Relaxed structures: I-42d CuGaSe2(110) on P-4m2 InGaP2(100) [zincblende (110)]

1 cell of CuGaSe2(110) on 2 of InGaP2(100), with [1-11] along [011]; the film is strained by +3.4% and +0.7% in the plane and −1.7% along its normal. The learned potential PET-MAD placed the film on the substrate, for up to three pairs of terminations. DFT then relaxed up to 6 Å on each side of the interface, with the rest of the substrate held and the rest of the film rigid, and the same atoms of each slab alone.

The interface (12 Cu, 24 Ga, 12 In, 24 P and 24 Se atoms), relaxed in r2SCAN+rVV10:
96
Lattice="3.9847 5.7092 0 -3.9847 5.7092 0 0 0 60.48" pbc="T T F"
P -1.998 3.951 7.419
P 1.987 3.951 7.419
In -0.006 5.305 7.986
In -0.006 11.014 7.986
Ga -1.99 8.554 9.53
Ga 1.994 8.554 9.53
P 0.001 1.534 9.559
P 0.001 7.243 9.559
P -1.993 4.134 11.559
P 1.992 4.134 11.559
In 0.001 5.697 11.591
In 0.001 11.406 11.591
P 0 1.548 13.56
Ga -1.992 2.855 13.56
Ga 1.992 2.855 13.56
P 0 7.257 13.56
In 0 0 15.552
P -1.992 4.161 15.552
P 1.992 4.161 15.552
In 0 5.709 15.552
P 0 1.548 17.545
Ga -1.992 2.855 17.545
Ga 1.992 2.855 17.545
P 0 7.257 17.545
In 0 0 19.537
P -1.992 4.161 19.537
P 1.992 4.161 19.537
In 0 5.709 19.537
P 0 1.548 21.529
Ga -1.992 2.855 21.529
Ga 1.992 2.855 21.529
P 0 7.257 21.529
In 0 0 23.522
P -1.992 4.161 23.522
P 1.992 4.161 23.522
In 0 5.709 23.522
P 0.002 1.542 25.523
Ga -1.986 2.851 25.502
Ga 1.989 2.852 25.498
P 0.001 7.255 25.527
P -2.005 4.171 27.482
P 2.009 4.169 27.47
In 0.006 5.701 27.524
In -0.002 0.041 27.569
Ga -1.918 2.773 29.384
Ga 1.917 2.827 29.413
P 0.013 1.474 29.634
P -0.008 7.259 29.552
Cu -0.034 0.064 31.346
Se 2.023 4.302 31.404
Se -2 4.35 31.392
Ga 0.092 5.772 31.359
Se 0.035 1.439 33.349
Cu -1.981 8.56 33.323
Se -0.011 7.145 33.377
Ga 2.005 8.53 33.353
Se -1.964 4.296 35.293
Se 1.996 4.296 35.263
Ga -3.975 5.707 35.3
Cu 0.021 5.686 35.295
Cu -1.977 2.844 37.236
Se 0.029 7.154 37.209
Ga -1.975 8.571 37.23
Se 0.005 1.448 37.251
Se -1.987 4.304 39.155
Se 2.021 4.299 39.197
Cu -3.971 5.697 39.173
Ga 0.019 5.717 39.176
Se 0.029 1.445 41.098
Ga -1.975 2.862 41.119
Se 0.005 7.157 41.14
Cu -1.977 8.553 41.124
Se 1.997 4.304 43.044
Se -1.963 4.299 43.086
Ga -3.966 5.717 43.065
Cu 0.014 5.697 43.062
Se 0.005 1.448 45.028
Cu -1.977 2.844 45.012
Se 0.029 7.154 44.986
Ga -1.975 8.571 45.007
Se -1.987 4.304 46.932
Se 2.021 4.299 46.974
Cu -3.971 5.697 46.95
Ga 0.019 5.717 46.953
Se 0.026 1.433 48.864
Ga -1.952 2.876 48.901
Se 0.017 7.18 48.914
Cu -1.988 8.558 48.941
Se -1.934 4.354 50.834
Se 1.917 4.362 50.835
Ga -0.011 11.375 50.828
Cu -0.029 5.949 50.995
Ga -1.855 8.101 52.189
Cu 1.932 8.144 52.194
Se 0.026 1.376 52.77
Se 0.034 7.114 53.079

The strained slab of I-42d CuGaSe2(110) alone (12 Cu, 12 Ga and 24 Se atoms), relaxed in r2SCAN+rVV10:
48
Lattice="3.9847 5.7092 0 -3.9847 5.7092 0 0 0 35.84" pbc="T T F"
Se 2.022 4.264 6.936
Se -1.967 4.241 7.244
Ga 0.136 5.262 7.821
Cu -0.064 11.007 7.817
Cu 1.968 3.108 9.023
Se 0.06 1.508 9.176
Se -0.076 7.226 9.177
Ga 1.98 8.53 9.184
Se -1.965 4.295 11.146
Se 2.01 4.337 11.1
Ga -3.94 5.739 11.109
Cu 0.003 5.71 11.072
Se 0.033 7.161 13.035
Se 0.01 1.455 13.077
Cu -1.973 2.851 13.061
Ga -1.97 8.578 13.056
Se -1.983 4.31 14.981
Se 2.026 4.305 15.023
Cu -3.966 5.703 14.999
Ga 0.024 5.723 15.002
Se 0.033 1.452 16.923
Ga -1.97 2.868 16.944
Cu -1.973 8.56 16.95
Se 0.01 7.164 16.965
Se -1.959 4.305 18.911
Se 2.002 4.31 18.869
Ga -3.961 5.723 18.89
Cu 0.019 5.703 18.887
Cu -1.973 2.851 20.838
Se 0.033 7.161 20.812
Ga -1.97 8.578 20.833
Se 0.01 1.455 20.854
Se -1.983 4.31 22.758
Se 2.026 4.305 22.8
Cu -3.966 5.703 22.776
Ga 0.024 5.723 22.779
Se 0.031 1.439 24.689
Ga -1.947 2.883 24.727
Se 0.022 7.187 24.739
Cu -1.984 8.565 24.766
Se -1.929 4.36 26.659
Se 1.922 4.368 26.661
Ga -0.006 11.382 26.653
Cu -0.024 5.956 26.821
Ga -1.851 8.108 28.014
Cu 1.937 8.15 28.02
Se 0.031 1.382 28.595
Se 0.038 7.121 28.904

The interface (12 Cu, 24 Ga, 12 In, 24 P and 24 Se atoms), relaxed in r2SCAN+rVV10:
96
Lattice="3.9847 5.7092 0 -3.9847 5.7092 0 0 0 60.48" pbc="T T F"
P -0.005 1.449 7.314
P -0.005 7.159 7.314
Ga -1.996 8.206 8.008
Ga 1.989 8.206 8.008
In 0.002 0.016 9.451
In 0.002 5.725 9.451
P -1.992 4.179 9.626
P 1.992 4.179 9.626
P 0.002 1.523 11.535
P 0.002 7.232 11.535
Ga -1.99 8.547 11.599
Ga 1.995 8.547 11.599
In 0 0 13.558
P -1.992 4.161 13.558
P 1.992 4.161 13.558
In 0 5.709 13.558
P 0 1.548 15.55
Ga -1.992 2.855 15.55
Ga 1.992 2.855 15.55
P 0 7.257 15.55
In 0 0 17.542
P -1.992 4.161 17.542
P 1.992 4.161 17.542
In 0 5.709 17.542
P 0 1.548 19.535
Ga -1.992 2.855 19.535
Ga 1.992 2.855 19.535
P 0 7.257 19.535
In 0 0 21.527
P -1.992 4.161 21.527
P 1.992 4.161 21.527
In 0 5.709 21.527
P 0 1.548 23.519
Ga -1.992 2.855 23.519
Ga 1.992 2.855 23.519
P 0 7.257 23.519
P -1.992 4.162 25.495
P 1.991 4.161 25.509
In -3.982 5.712 25.517
In -0.003 5.713 25.517
P -0.012 1.558 27.519
Ga -1.995 2.897 27.505
P 0.015 7.266 27.513
Ga -1.988 8.542 27.48
In 0.065 11.321 29.418
P -1.98 4.07 29.529
P 1.977 4.157 29.468
In -0.071 5.66 29.456
Ga -1.905 8.564 31.419
Cu 1.928 8.585 31.398
Se -0.017 1.486 31.592
Se 0.013 7.129 31.632
Se -1.982 4.24 33.425
Se 1.966 4.262 33.428
Cu -0.024 5.632 33.503
Ga 0.002 11.344 33.493
Se 0.013 1.403 35.422
Se -0.026 7.118 35.39
Cu -1.999 8.525 35.365
Ga 1.983 8.514 35.395
Se 1.997 4.25 37.313
Ga -0.006 5.667 37.334
Cu -0.009 11.359 37.34
Se -2.011 4.254 37.355
Se -0.019 1.4 39.259
Se 0.005 7.104 39.301
Ga -1.997 8.522 39.28
Cu 1.983 8.502 39.277
Se -1.987 4.25 41.202
Se 1.974 4.254 41.244
Cu -0.009 5.65 41.228
Ga -0.006 11.377 41.223
Se -0.019 7.109 43.148
Se 0.005 1.395 43.19
Cu -2.002 8.502 43.166
Ga 1.988 8.522 43.169
Se -2.011 4.254 45.132
Se 1.997 4.25 45.09
Ga -0.006 5.667 45.111
Cu -0.009 11.359 45.116
Se -0.019 1.4 47.036
Se 0.005 7.104 47.078
Ga -1.997 8.522 47.057
Cu 1.983 8.502 47.054
Se -1.99 4.239 48.968
Se 1.986 4.276 49.018
Cu -0.02 5.655 49.045
Ga 0.017 11.391 49.005
Se 0.035 1.45 50.938
Se -0.099 7.167 50.939
Ga 1.958 8.472 50.932
Cu 1.94 3.046 51.099
Ga 0.113 5.198 52.293
Cu -0.084 10.95 52.298
Se -1.99 4.181 52.874
Se 2.002 4.21 53.183
